Relaxed structures: amorphous Hf54Ta25Si14Y7 oxide

A learned potential made each cell by melting and quenching, and DFT then relaxed it at 0 K.

A cell of the glass, with its volume free (Hf17O67Si5Ta8Y2), relaxed in r2SCAN+rVV10:
99
Lattice="10.878 0 0 0 10.878 0 0 0 10.878" pbc="T T T"
Hf 7.305 9.231 0.05
O 3.451 4.316 0.196
Si 7.431 1.721 0.411
Si 3.337 5.856 0.559
O 7.927 7.266 0.555
O 1.354 0.267 1.085
O 10.591 3.487 1.103
O 4.609 6.662 1.177
O 10.656 7.808 1.15
O 5.707 9.05 1.221
O 1.92 6.187 1.278
Hf 6.433 5.681 1.404
O 8.574 9.965 1.432
O 4.659 0.637 1.534
Hf 1.309 9.239 1.712
O 8.331 5.06 1.836
O 3.281 9.021 1.878
O 7.587 1.777 2.001
Ta 9.169 7.007 2.202
O 5.498 4.297 2.338
Hf 9.601 3.672 2.753
Ta 4.818 10.01 2.86
Hf 8.39 0.201 3.036
O 3.087 2.383 2.988
O 7.19 7.044 3.046
O 10.271 5.719 3.101
Y 1.19 1.474 3.155
O 9.804 1.703 3.161
O 0.806 10.132 3.391
O 6.516 10.46 3.477
Hf 4.116 3.801 3.611
O 9.428 8.218 3.557
O 0.61 3.668 3.702
O 4.957 8.187 3.92
O 1.161 7.361 3.969
O 2.855 5.289 4.107
O 3.559 10.608 4.09
Ta 0.902 5.422 4.414
Si 6.315 7.39 4.392
Hf 0.049 8.9 4.798
O 9.565 10.57 4.779
O 7.94 4.169 4.857
O 5.732 5.901 4.881
O 5.32 3.327 5.134
Y 3.184 7.404 5.222
Si 6.42 4.478 5.402
O 1.442 1.28 5.489
O 7.577 0.868 5.632
O 10.442 5.005 5.743
O 6.899 8.115 5.718
O 1.879 9.111 5.807
Si 9.162 0.714 5.971
Hf 2.801 10.853 6.019
O 9.81 2.215 6.087
O 1.714 6.087 6.227
O 4.679 0.613 6.34
O 10.076 8.42 6.522
Hf 8.788 4.016 6.823
O 6.728 4.561 6.993
O 4.358 8.201 6.955
Ta 6.308 0.927 7.126
Hf 0.666 1.938 7.34
O 9.785 0.082 7.357
O 2.259 3.115 7.538
Ta 6.086 8.311 7.545
Hf 0.289 5.763 7.591
O 9.164 5.984 7.615
O 7.53 2.371 7.667
O 6.819 10.147 7.77
O 1.931 0.319 7.881
O 10.569 3.749 7.962
O 6.706 6.728 8.159
Ta 10.014 9.135 8.273
O 4.473 4.37 8.549
O 0.371 7.614 8.637
O 5.364 1.716 8.706
Hf 6.34 3.646 8.91
O 8.34 4.185 9.08
Ta 2.89 3.763 9.2
O 8.509 8.495 9.214
O 1.476 5.104 9.27
O 0.563 1.958 9.481
Hf 8.203 6.227 9.463
O 5.715 8.614 9.594
O 10.81 10.151 9.596
Hf 1.668 0.206 9.952
O 3.816 10.453 10.049
O 3.087 2.012 10.148
Hf 10.098 3.441 10.072
O 3.165 6.815 10.078
O 10.094 5.705 10.243
O 6.553 5.262 10.335
O 8.758 2.034 10.485
Hf 0.936 6.88 10.502
Ta 4.74 1.148 10.616
O 1.88 8.871 10.611
O 6.73 0.333 10.665
Hf 4.072 8.515 10.827
O 6.146 2.688 10.86

A cell of the glass, with its volume free (Hf18O67Si4Ta8Y2), relaxed in r2SCAN+rVV10:
99
Lattice="10.8523 0 0 0 10.8523 0 0 0 10.8523" pbc="T T T"
O 6.624 9.094 0.292
O 8.567 10.767 0.361
O 4.491 4.023 0.56
O 5.237 0.512 0.773
O 2.837 6.199 0.776
O 9.405 8.373 0.825
Hf 8.707 1.793 0.887
Ta 8.008 5.291 1.03
Hf 2.263 8.37 0.953
Si 8.141 9.356 0.963
O 2.125 10.399 1.006
Hf 2.288 4.137 1.221
O 9.031 3.743 1.464
O 3.34 2.092 1.579
Y 4.867 6.039 1.724
O 4.116 8.336 1.688
Hf 5.392 2.449 1.8
O 7.02 6.777 1.777
O 10.294 1.646 2.106
O 6.524 4.235 2.148
O 0.645 5.212 2.088
O 0.946 7.918 2.324
Hf 5.635 9.487 2.271
O 7.315 1.867 2.507
O 7.678 9.293 2.533
O 3.461 4.677 2.834
O 9.098 5.77 2.821
Y 1.354 0.652 2.885
O 1.441 3.013 2.908
Hf 10.382 3.655 2.955
O 5.148 0.086 3.393
Ta 10.848 6.696 3.365
Hf 7.71 7.152 3.731
O 5.777 8.005 3.779
O 5.097 2.763 3.89
O 9.533 7.873 4.025
O 2.95 1.265 4.218
Hf 7.2 3.132 4.174
Hf 2.976 3.315 4.242
O 1.17 9.921 4.303
O 9.223 2.765 4.358
O 7.005 5.227 4.514
O 10.754 4.98 4.647
O 1.21 7.261 4.884
Hf 4.714 0.885 5.133
O 3.414 8.645 5.118
Si 1.786 8.802 5.244
O 2.434 4.784 5.532
O 6.646 1.61 5.593
O 1.037 2.351 5.622
Hf 5.198 8.136 5.774
O 7.268 7.345 5.863
O 5.859 10.106 6.032
O 3.777 2.708 6.187
O 5 6.085 6.25
Hf 9.932 2.853 6.32
O 8.088 3.853 6.273
Hf 0.723 5.774 6.344
Ta 6.903 5.309 6.549
O 3.421 0.249 6.706
O 10.07 7.035 6.675
O 8.481 9.612 6.713
Ta 7.367 0.27 6.92
O 8.883 1.331 6.909
O 1.51 9.025 6.852
Ta 2.132 1.727 7.097
Hf 3.725 4.67 7.106
Ta 8.613 7.851 7.488
O 5.754 4.081 7.597
O 10.694 4.327 7.597
O 2.224 6.201 7.617
O 4.513 8.372 7.744
O 0.304 1.82 7.923
O 7.866 6.06 7.936
O 2.341 3.281 8.132
Hf 2.928 9.621 8.07
O 6.951 8.401 8.543
O 6.745 0.553 8.684
O 2.194 0.482 8.869
O 3.936 5.035 9.102
O 9.558 8.152 9.096
Ta 0.426 3.225 9.29
O 4.549 1.964 9.537
Hf 2.464 6.317 9.61
Ta 5.443 8.448 9.575
O 4.646 10.343 9.595
Hf 5.507 3.853 9.672
O 3.032 8.363 9.794
Si 5.742 0.857 9.992
O 9.729 2.667 10.1
O 1.201 4.821 10.137
O 7.07 4.809 10.358
O 5.214 6.843 10.388
O 0.805 7.531 10.453
Si 10.044 7.479 10.478
Hf 3.038 0.971 10.726
O 6.685 2.187 10.684
O 1.613 2.446 10.685
O 9.398 6.031 10.759

A cell of the glass, with its volume free (Hf17O67Si5Ta8Y2), relaxed in r2SCAN+rVV10:
99
Lattice="10.8348 0 0 0 10.8348 0 0 0 10.8348" pbc="T T T"
Hf 0.716 10.676 0.086
Hf 9.983 5.614 0.212
O 1.186 1.857 0.268
O 6.202 4.136 0.309
Ta 4.577 4.974 0.512
Y 7.101 7.905 0.839
O 5.15 9.347 0.774
O 0.488 8.99 1.025
O 2.757 10.696 1.021
Hf 3.057 2.067 1.116
Hf 1.727 7.549 1.093
O 8.088 2.22 1.196
O 10.638 4.005 1.19
Hf 10.033 2.158 1.311
O 8.328 5.843 1.28
O 3.017 5.875 1.64
O 5.409 6.457 1.598
O 0.312 6.367 1.794
O 4.901 1.177 1.854
Hf 6.311 2.722 1.889
O 4.335 3.607 1.941
O 0.072 0.517 2.134
O 2.982 8.3 2.542
Hf 4.243 10.137 2.474
O 1.871 2.61 2.769
Si 8.187 5.748 2.891
O 7.554 7.25 3.034
Y 0.875 4.726 3.101
Ta 4.169 6.857 3.058
O 7.355 4.358 3.193
O 5.303 8.519 3.359
O 2.458 0.048 3.597
O 6.987 1.974 3.615
O 10.188 2.624 3.558
Ta 0.881 1.137 3.795
O 9.543 5.511 3.8
O 2.812 5.777 4.133
O 4.867 0.175 4.229
Hf 8.534 3.177 4.621
O 5.308 6.316 4.581
O 10.618 10.703 4.703
Hf 6.741 8 4.784
O 0.622 7.233 5.017
O 8.761 8.27 5.083
O 7.162 10.03 5.063
Hf 6.406 1.016 5.22
O 3.191 8.879 5.357
Hf 3.263 0.073 5.505
O 7.573 6.037 5.459
O 8.437 1.386 5.613
O 1.737 1.552 5.605
O 6.635 3.326 5.747
O 1.37 4.472 5.71
Si 2.779 5.332 5.708
Hf 9.613 6.612 5.785
Hf 9.138 10.178 5.878
O 9.621 4.284 6.025
O 4.136 4.557 6.106
Ta 6.025 5.035 6.072
Ta 1.587 8.306 6.24
O 4.879 0.884 6.642
O 2.743 6.65 6.707
O 1.682 10.227 6.709
O 6.061 7.87 6.777
Si 0.184 4.309 6.919
O 10.364 8.539 6.875
O 0.024 5.873 7.463
O 9.922 0.452 7.626
O 7.901 9.774 7.569
Hf 1.113 1.101 7.686
O 0.287 2.96 7.749
O 6.67 5.203 7.821
O 8.599 7.057 7.86
O 2.837 2.018 8.201
O 1.494 8.121 8.194
O 2.329 4.609 8.294
Ta 6.614 8.645 8.374
Hf 5.295 1.496 8.534
O 4.874 3.393 8.52
O 5.111 9.743 8.644
O 7.271 1.316 8.804
Si 3.271 3.435 8.844
Si 7.752 5.925 8.788
Ta 10.386 7.795 8.786
Hf 2.542 6.508 8.865
Ta 8.681 0.109 9.125
O 1.919 10.675 9.298
O 10.303 9.542 9.403
O 8.767 4.939 9.515
O 6.747 7.041 9.576
O 4.231 5.892 9.721
O 0.794 6.513 9.992
O 7.583 9.57 10.019
O 4.361 1.078 10.177
Hf 3.749 9.931 10.193
O 9.281 7.431 10.325
O 2.929 8.056 10.32
O 9.738 0.895 10.488
O 3.221 3.574 10.508

A cell of the glass, with its volume free (Hf17O65Si4Ta8Y2), relaxed in r2SCAN+rVV10:
96
Lattice="10.6774 0 0 0 10.6774 0 0 0 10.6774" pbc="T T T"
Hf 6.274 9.194 0
Si 1.355 1.474 0.102
Hf 8.702 1.608 0.085
O 6.04 7.139 0.243
O 1.378 3.13 0.289
O 2.788 5.282 0.262
O 4.276 8.979 0.433
O 10.349 8.439 0.47
Hf 3.953 6.779 0.569
O 7.908 10.275 0.589
Ta 1.44 8.718 0.659
O 4.436 3.322 0.759
O 10.552 1.191 0.893
O 0.349 5.383 0.968
O 8.633 6.147 1.027
Si 1.694 4.474 1.103
O 2.513 1.231 1.347
O 9.21 3.524 1.297
O 5.508 0.781 1.364
O 6.673 4.143 1.6
O 2.414 7.501 1.941
Y 8.788 8.144 1.947
Si 5.15 4.078 2.019
O 8.144 1.518 2.141
O 6.504 8.919 2.054
O 4.5 5.554 2.333
Ta 6.932 0.043 2.5
O 1.672 9.702 2.539
Hf 8.17 4.949 2.594
O 2.009 4.175 2.673
Si 2.191 0.622 2.818
Hf 9.941 2.247 2.919
O 10.593 7.272 3.266
O 4.717 3.23 3.352
O 8.528 9.847 3.396
O 0.925 1.374 3.498
O 7.978 6.846 3.684
O 3.483 0.618 3.761
O 9.528 4.032 3.829
Ta 1.637 7.945 3.761
Hf 3.315 4.586 4.141
O 6.953 4.575 4.199
O 6.367 0.392 4.292
O 2.592 6.466 4.324
O 8.938 1.723 4.644
Hf 4.717 1.726 4.913
O 0.186 9.023 4.928
Hf 9.551 7.147 5.123
Hf 6.513 6.248 5.278
O 2.526 8.919 5.326
Hf 8.267 10.552 5.266
Hf 8.255 3.536 5.511
O 4.768 5.213 5.524
O 5.266 7.913 5.486
O 3.251 3.099 5.596
O 6.376 2.63 5.746
O 8.414 5.628 5.995
O 0.488 6.474 5.972
O 8.51 8.528 6.104
Ta 0.992 9.843 6.495
O 9.829 0.166 6.608
O 1.405 1.054 6.64
O 4.366 0.972 6.743
Ta 3.834 8.11 6.663
O 0.032 3.662 6.803
O 7.278 10.442 7.021
O 3.019 6.495 7.175
O 8.363 2.586 7.274
O 6.216 6.059 7.334
Hf 0.95 5.281 7.447
Hf 2.875 2.089 7.642
Hf 4.379 4.874 7.573
O 2.629 9.522 7.602
Y 6.457 1.623 7.738
Hf 10.218 1.965 7.802
O 0.064 8.88 7.825
O 2.515 4.086 7.95
Hf 8.795 9.477 8.028
O 4.767 8.41 8.3
O 4.822 3.063 8.368
O 9.071 0.528 9.047
O 10.552 5.677 9.017
O 1.129 1.653 9.073
Ta 6.613 6.484 9.161
O 7.534 8.256 9.153
O 4.796 5.77 9.382
Hf 3.559 9.778 9.383
O 3.469 1.231 9.499
O 7.851 5.203 9.489
O 5.523 10.663 9.467
O 9.589 3.084 9.554
O 6.812 2.195 10.018
O 2.44 7.851 9.993
Ta 9.614 4.852 10.449
O 1.711 10.35 10.395
Ta 5.034 1.825 10.507

A cell of the glass, with its volume free (Hf17O67Si5Ta8Y2), relaxed in r2SCAN+rVV10:
99
Lattice="10.8571 0 0 0 10.8571 0 0 0 10.8571" pbc="T T T"
O 4.821 3.853 0.115
O 1.956 4.959 0.132
O 5.774 0.103 0.332
Ta 0.291 3.905 0.272
O 9.931 5.329 0.335
Ta 1.206 8.51 0.397
Ta 4.494 9.582 0.517
O 8.297 7.782 0.56
O 8.234 0.76 0.921
O 10.746 9.872 0.865
Hf 8.786 9.685 1.24
O 1.627 2.698 1.26
O 2.588 9.687 1.259
O 9.896 2.815 1.392
Hf 8.293 5.91 1.354
O 3.701 5.828 1.517
Hf 3.476 3.67 1.641
O 0.97 7.176 1.61
O 5.36 8.23 1.656
O 7.205 4.284 2.008
Hf 7.939 2.422 2.126
Hf 0.34 1.514 2.41
O 4.316 2.218 2.509
O 4.389 10.435 2.523
O 7.466 9.455 2.773
O 1.701 0.297 3.005
O 7.032 6.805 2.995
Si 6.337 8.286 2.954
Si 2.835 10.013 2.966
O 9.493 0.486 3.083
O 9.169 5.616 3.124
Hf 2.249 6.406 3.075
O 9.839 8.505 3.274
O 2.496 4.319 3.393
O 2.649 8.427 3.43
O 6.771 1.393 3.453
O 5.169 4.577 3.822
O 0.412 2.704 3.906
Hf 4.83 1.037 3.984
O 8.419 3.175 3.972
Hf 7.24 4.925 4.058
O 0.754 6.198 4.215
O 5.672 8.557 4.446
Ta 9.491 9.976 4.456
Hf 9.836 6.854 4.575
O 3.317 10.419 4.696
O 3.534 6.484 4.774
Ta 1.894 3.166 4.99
O 3.61 2.348 5.133
Si 4.668 5.358 5.131
O 0.299 10.075 5.132
Hf 3.624 8.48 5.335
Hf 7.652 1.949 5.397
O 8.554 8.547 5.52
O 8.421 5.732 5.605
O 6.022 6.138 5.551
O 5.879 1.019 5.812
O 6.555 3.62 5.855
O 8.753 0.267 6.007
O 1.201 1.758 6.213
O 1.578 4.426 6.292
Hf 6.75 7.928 6.279
O 4.157 4.679 6.537
O 10.662 7.131 6.506
O 2.214 8.722 6.635
Hf 1.685 10.63 6.604
O 8.759 3.038 6.827
O 4.859 8.453 6.915
Y 4.789 2.366 7.207
O 3.534 0.334 7.31
Hf 7.642 4.755 7.271
Y 10.447 2.14 7.722
O 6.985 9.421 7.713
O 0.055 10.72 7.84
Ta 2.778 4.828 7.937
O 6.96 6.684 7.891
Hf 8.939 10.102 7.964
Ta 10.509 6.74 8.257
Hf 4.852 10.011 8.277
O 2.965 3.121 8.433
O 9.265 5.35 8.36
O 1.174 5.595 8.547
O 6.235 3.897 8.604
O 9.109 8.149 8.559
O 5.84 0.934 8.706
O 8.622 1.082 8.767
O 3.813 5.733 9.332
O 0.101 3.065 9.562
Hf 7.296 7.776 9.571
O 0.523 7.915 9.639
O 3.562 10.128 9.787
O 5.539 8.633 9.867
O 8.029 9.88 10.048
Ta 7.188 0.93 10.096
Si 6.226 4.131 10.236
O 6.957 5.611 10.517
O 7.173 2.798 10.757
Si 3.195 6.085 10.808
O 2.999 7.693 10.763

A cell of the glass, with its volume free (Hf17O68Si4Ta8Y4), relaxed in r2SCAN+rVV10:
101
Lattice="10.8296 0 0 0 10.8296 0 0 0 10.8296" pbc="T T T"
O 6.004 7.591 0.239
O 6.724 10.508 0.222
Hf 7.808 1.502 0.274
O 2.046 3.651 0.315
Hf 8.982 5.218 0.251
O 5.277 4.785 0.418
O 7.879 3.57 0.655
O 10.694 6.452 0.705
O 10.431 3.843 0.838
O 1.841 10.213 0.919
Hf 4.191 6.296 1.238
O 10.358 8.905 1.209
Ta 0.339 0.511 1.411
O 9.303 0.876 1.489
O 4.503 10.746 1.51
Hf 5.961 9.219 1.578
O 4.458 2.818 1.948
Hf 6.304 3.752 1.87
O 8.309 6.09 1.973
O 4.165 8.204 1.987
Hf 1.181 4.091 2.137
O 1.117 2.003 2.204
O 6.809 1.749 2.279
O 7.843 8.659 2.284
O 2.87 5.279 2.385
Hf 9.872 7.305 2.449
Hf 2.692 9.593 2.514
O 5.526 5.577 2.89
O 10.737 5.443 3.086
Hf 4.892 1.231 3.194
O 1.551 7.944 3.154
O 0.676 10.485 3.235
O 6.039 10.002 3.485
O 7.363 3.925 3.609
O 3.157 0.245 3.837
Ta 7.711 9.232 4.109
Y 8.162 1.95 4.195
O 1.275 3.531 4.23
O 9.523 8.294 4.245
Ta 7.018 5.722 4.255
O 8.894 10.733 4.321
O 3.855 2.698 4.366
Y 3.66 4.964 4.584
O 6.709 7.609 4.62
O 6.161 1.375 4.731
Si 1.944 7.471 4.692
O 8.856 5.709 4.819
O 3.579 7.437 4.841
Hf 2.16 1.796 4.93
Ta 10.587 4.772 4.969
O 1.549 5.931 5.013
Hf 10.738 9.906 4.998
O 9.732 3.1 5.337
O 5.782 5.298 5.574
O 1.199 8.531 5.654
O 0.853 0.556 6.006
Y 4.971 8.429 6.249
O 7.199 9.593 6.165
O 4.646 10.543 6.297
O 7.914 1.469 6.566
Ta 5.962 1.057 6.659
O 2.578 2.599 6.722
O 10.682 5.17 6.782
O 5.438 2.78 6.904
O 3.414 5.214 7.04
O 9.701 10.001 6.96
O 8.592 7.573 7.155
O 8.019 4.489 7.25
Si 8.322 9.168 7.293
Hf 8.993 2.785 7.562
Si 2.988 3.762 7.718
Y 5.889 4.784 7.775
O 3.22 8.008 7.814
O 0.052 2.223 8.029
Hf 9.344 5.954 8.004
O 5.806 7.147 8.012
Hf 0.321 0.235 8.161
O 2.133 10.405 8.359
O 5.834 0.548 8.546
O 1.713 4.281 8.628
Hf 2.275 6.356 8.649
O 4.177 3.675 8.841
O 0.314 6.758 8.776
O 7.587 9.236 8.751
Si 2.885 9.136 8.968
O 8.511 1.859 9.294
O 9.748 4.359 9.277
O 7.375 5.632 9.446
Ta 6.957 7.53 9.446
O 10.358 9.67 9.409
O 4.244 9.466 9.772
Hf 0.468 3.164 9.91
O 8.963 7.243 9.914
O 1.873 8.25 9.925
O 3.401 1.391 10.147
Ta 4.977 0.408 10.184
O 3.229 6.117 10.329
Ta 10.766 8.119 10.326
O 0.435 1.188 10.353
O 5.834 2.145 10.692
Hf 3.966 3.214 10.8
